Relaxed structures: F-43m GaAs(111)B on R3m InSe(0001)

4 cells of GaAs(111)B on 4 of InSe(0001), with [01-1] along [1-210]; the film is strained by +0.7% and +0.7% in the plane and −0.2% along its normal. The learned potential PET-MAD placed the film on the substrate, for up to three pairs of terminations. DFT then relaxed up to 6 Å on each side of the interface, with the rest of the substrate held and the rest of the film rigid, and the same atoms of each slab alone.

The interface (28 As, 28 Ga, 24 In and 24 Se atoms), relaxed in r2SCAN+rVV10:
104
Lattice="8.044 0 0 -4.022 6.9663 0 0 0 60.48" pbc="T T F"
Se 0.005 0.006 7.589
Se 4.027 0.006 7.589
Se -2.006 3.489 7.589
Se 2.016 3.489 7.589
In 0.005 2.328 8.862
In 4.027 2.328 8.862
In -2.006 5.812 8.862
In 2.016 5.812 8.862
In 0 2.322 11.657
In 4.022 2.322 11.657
In -2.011 5.805 11.657
In 2.011 5.805 11.657
Se 0 0 12.928
Se 4.022 0 12.928
Se -2.011 3.483 12.928
Se 2.011 3.483 12.928
Se 0 2.322 16.032
Se 4.022 2.322 16.032
Se -2.011 5.805 16.032
Se 2.011 5.805 16.032
In 2.011 1.161 17.302
In 6.033 1.161 17.302
In 0 4.644 17.302
In 4.022 4.644 17.302
In 2.011 1.161 20.09
In 6.033 1.161 20.09
In 0 4.644 20.09
In 4.022 4.644 20.09
Se 0 2.322 21.36
Se 4.022 2.322 21.36
Se -2.011 5.805 21.36
Se 2.011 5.805 21.36
Se 2.011 1.161 24.465
Se 6.033 1.161 24.465
Se 0 4.644 24.465
Se 4.022 4.644 24.465
In 2.01 3.5 25.722
In 0.012 6.959 25.721
In 4.007 6.959 25.722
In 6.032 3.484 25.757
In 2.011 3.641 28.503
In 0.143 6.883 28.501
In 3.883 6.885 28.503
In -2.01 3.482 28.563
Se 2.016 1.156 29.461
Se 6.034 1.168 29.877
Se -0.006 4.638 29.876
Se 4.03 4.638 29.875
Ga 2.029 1.164 31.994
As 1.996 5.827 32.981
As 0.141 2.254 33.205
As 3.894 2.276 33.213
As -2.024 5.961 33.215
Ga -2.004 3.494 33.678
Ga 2.005 3.655 34.108
Ga 0.115 6.914 34.113
Ga 3.881 6.905 34.109
As 6.016 3.508 36.291
As 4.01 0.022 36.53
As 8.015 0.022 36.525
As 1.99 3.52 36.525
Ga 1.988 1.189 37.27
Ga 6.01 1.189 37.27
Ga -0.023 4.672 37.27
Ga 3.999 4.672 37.27
As 1.988 1.189 39.718
As 6.01 1.189 39.718
As -0.023 4.672 39.718
As 3.999 4.672 39.718
Ga -0.023 2.35 40.524
Ga 3.999 2.35 40.524
Ga -2.034 5.833 40.524
Ga 1.988 5.833 40.524
As -0.023 2.35 42.972
As 3.999 2.35 42.972
As -2.034 5.833 42.972
As 1.988 5.833 42.972
Ga 3.999 0.028 43.779
Ga 8.021 0.028 43.779
Ga 1.988 3.511 43.779
Ga 6.01 3.511 43.779
As 3.999 0.028 46.227
As 8.021 0.028 46.227
As 1.988 3.511 46.227
As 6.01 3.511 46.227
Ga 1.988 1.189 47.033
Ga 6.01 1.189 47.033
Ga -0.023 4.672 47.033
Ga 3.999 4.672 47.033
As 1.991 1.198 49.471
As 6.013 1.189 49.48
As -0.014 4.668 49.471
As 3.995 4.669 49.471
Ga -2.031 5.834 50.248
Ga -0.015 2.353 50.328
Ga 3.998 2.353 50.327
Ga 1.99 5.827 50.329
As -2.031 5.828 52.744
As 0.225 2.486 52.812
As 3.758 2.486 52.81
As 1.99 5.548 52.811
Ga 4.158 0.112 52.89
Ga 7.87 0.111 52.889
Ga 6.013 3.33 52.891

The strained slab of F-43m GaAs(111)B alone (28 As and 28 Ga atoms), relaxed in r2SCAN+rVV10:
56
Lattice="8.044 0 0 -4.022 6.9663 0 0 0 34.56" pbc="T T F"
Ga 2.026 1.171 6.824
As 1.997 5.831 7.782
As 0.119 2.271 8.072
As 3.909 2.289 8.079
As -2.022 5.947 8.078
Ga -2.006 3.499 8.535
Ga 2.005 3.675 8.921
Ga 0.13 6.909 8.926
Ga 3.869 6.901 8.92
As -2.017 3.503 11.135
As 8.031 0.02 11.345
As 2.002 3.51 11.345
As 4.016 0.021 11.352
Ga 2 1.184 12.096
Ga 6.022 1.184 12.096
Ga -0.011 4.667 12.096
Ga 4.011 4.667 12.096
As 2 1.184 14.544
As 6.022 1.184 14.544
As -0.011 4.667 14.544
As 4.011 4.667 14.544
Ga -0.011 2.345 15.35
Ga 4.011 2.345 15.35
Ga -2.022 5.828 15.35
Ga 2 5.828 15.35
As -0.011 2.345 17.798
As 4.011 2.345 17.798
As -2.022 5.828 17.798
As 2 5.828 17.798
Ga -0.011 0.023 18.605
Ga 4.011 0.023 18.605
Ga -2.022 3.506 18.605
Ga 2 3.506 18.605
As -0.011 0.023 21.053
As 4.011 0.023 21.053
As -2.022 3.506 21.053
As 2 3.506 21.053
Ga 2 1.184 21.859
Ga 6.022 1.184 21.859
Ga -0.011 4.667 21.859
Ga 4.011 4.667 21.859
As 2.002 1.193 24.297
As 6.025 1.184 24.306
As -0.003 4.663 24.297
As 4.007 4.664 24.298
Ga -2.019 5.829 25.074
Ga -0.004 2.348 25.154
Ga 4.009 2.348 25.153
Ga 2.001 5.823 25.155
As 0.236 2.482 27.638
As 3.769 2.481 27.636
As 2.002 5.543 27.637
As -2.02 5.823 27.57
Ga 4.17 0.107 27.716
Ga 7.882 0.106 27.715
Ga 6.024 3.325 27.717

The interface (28 As, 28 Ga, 24 In and 24 Se atoms), relaxed in r2SCAN+rVV10:
104
Lattice="8.044 0 0 -4.022 6.9663 0 0 0 60.48" pbc="T T F"
Se 0.005 0.006 6.537
Se 4.027 0.006 6.537
Se -2.006 3.489 6.537
Se 2.016 3.489 6.537
In 0.005 2.328 7.81
In 4.027 2.328 7.81
In -2.006 5.812 7.81
In 2.016 5.812 7.81
In 0 2.322 10.606
In 4.022 2.322 10.606
In -2.011 5.805 10.606
In 2.011 5.805 10.606
Se 0 0 11.876
Se 4.022 0 11.876
Se -2.011 3.483 11.876
Se 2.011 3.483 11.876
Se 0 2.322 14.98
Se 4.022 2.322 14.98
Se -2.011 5.805 14.98
Se 2.011 5.805 14.98
In 2.011 1.161 16.25
In 6.033 1.161 16.25
In 0 4.644 16.25
In 4.022 4.644 16.25
In 2.011 1.161 19.038
In 6.033 1.161 19.038
In 0 4.644 19.038
In 4.022 4.644 19.038
Se 0 2.322 20.309
Se 4.022 2.322 20.309
Se -2.011 5.805 20.309
Se 2.011 5.805 20.309
Se 2.011 1.161 23.413
Se 6.033 1.161 23.413
Se 0 4.644 23.413
Se 4.022 4.644 23.413
In 4.02 0.001 24.675
In 8.043 0 24.675
In 2.01 3.484 24.675
In 6.031 3.484 24.684
In 0.007 0 27.456
In 4.015 0 27.455
In 2.011 3.471 27.455
In 6.031 3.481 27.478
Se 6.035 1.144 28.725
Se 2.013 1.156 28.727
Se 0.013 4.646 28.725
Se 4.01 4.647 28.729
As 4.078 2.34 31.652
As -0.073 2.352 31.652
As -2.011 5.728 31.651
Ga 0.459 0.259 32.72
Ga 3.547 0.261 32.728
Ga 2.005 2.936 32.72
Ga 6.021 3.477 32.704
As 1.997 3.516 35.099
As 6.017 3.48 35.135
As 0.025 6.939 35.104
As 3.976 6.944 35.099
Ga 2 1.155 35.891
Ga 6.021 1.18 35.914
Ga -0.033 4.627 35.914
Ga 4.024 4.631 35.914
As 1.987 1.163 38.36
As 6.009 1.163 38.36
As -0.024 4.647 38.36
As 3.998 4.647 38.36
Ga -0.024 2.324 39.166
Ga 3.998 2.324 39.166
Ga -2.035 5.808 39.166
Ga 1.987 5.808 39.166
As -0.024 2.325 41.614
As 3.998 2.325 41.614
As -2.035 5.808 41.614
As 1.987 5.808 41.614
Ga 3.998 0.002 42.42
Ga 8.02 0.002 42.42
Ga 1.987 3.485 42.42
Ga 6.009 3.485 42.42
As 3.998 0.002 44.868
As 8.02 0.002 44.868
As 1.987 3.485 44.868
As 6.009 3.485 44.868
Ga 1.987 1.163 45.675
Ga 6.009 1.163 45.675
Ga -0.024 4.646 45.675
Ga 3.998 4.646 45.675
As 1.987 1.163 48.123
As 6.009 1.163 48.123
As -0.024 4.647 48.123
As 3.998 4.647 48.123
Ga -0.036 2.331 48.847
Ga 4.01 2.331 48.844
Ga -2.035 5.795 48.843
Ga 1.986 5.807 49.175
As -0.009 2.314 51.272
As 3.986 2.307 51.27
As -2.032 5.825 51.269
Ga 6.007 3.485 51.52
As 1.989 5.798 51.881
Ga 0.194 0.125 52.391
Ga 3.782 0.123 52.398
Ga 1.99 3.224 52.391
As 1.989 1.157 53.947

The strained slab of F-43m GaAs(111)B alone (28 As and 28 Ga atoms), relaxed in r2SCAN+rVV10:
56
Lattice="8.044 0 0 -4.022 6.9663 0 0 0 35.84" pbc="T T F"
As -0.069 2.347 6.791
As 4.09 2.334 6.795
As -2.001 5.718 6.795
Ga 0.462 0.25 7.86
Ga 3.565 0.249 7.87
Ga 2.012 2.936 7.86
Ga 6.031 3.469 7.868
As 2.007 3.508 10.246
As 3.985 6.935 10.246
As 6.028 3.471 10.294
As 0.035 6.931 10.253
Ga 2.009 1.147 11.041
Ga 6.031 1.171 11.067
Ga -0.022 4.618 11.067
Ga 4.034 4.622 11.066
As 2.001 1.151 13.511
As 6.023 1.151 13.511
As -0.01 4.635 13.511
As 4.012 4.635 13.511
Ga -0.01 2.312 14.318
Ga 4.012 2.312 14.318
Ga -2.021 5.796 14.318
Ga 2.001 5.796 14.318
As -0.01 2.312 16.766
As 4.012 2.312 16.766
As -2.021 5.796 16.766
As 2.001 5.796 16.766
Ga 2.001 3.474 17.572
Ga 6.023 3.474 17.572
Ga -0.01 6.957 17.572
Ga 4.012 6.957 17.572
As 2.001 3.474 20.02
As 6.023 3.474 20.02
As -0.01 6.957 20.02
As 4.012 6.957 20.02
Ga 2.001 1.151 20.827
Ga 6.023 1.151 20.827
Ga -0.01 4.635 20.827
Ga 4.012 4.635 20.827
As 2.001 1.151 23.275
As 6.023 1.151 23.275
As -0.01 4.635 23.275
As 4.012 4.635 23.275
Ga -0.021 2.319 23.999
Ga 4.024 2.319 23.996
Ga -2.02 5.783 23.995
Ga 2 5.795 24.327
As 0.005 2.302 26.424
As 4 2.295 26.421
As -2.018 5.813 26.421
Ga 6.021 3.473 26.672
As 2.003 5.786 27.032
Ga 0.208 0.113 27.543
Ga 2.004 3.212 27.542
Ga 3.796 0.111 27.55
As 2.003 1.145 29.099
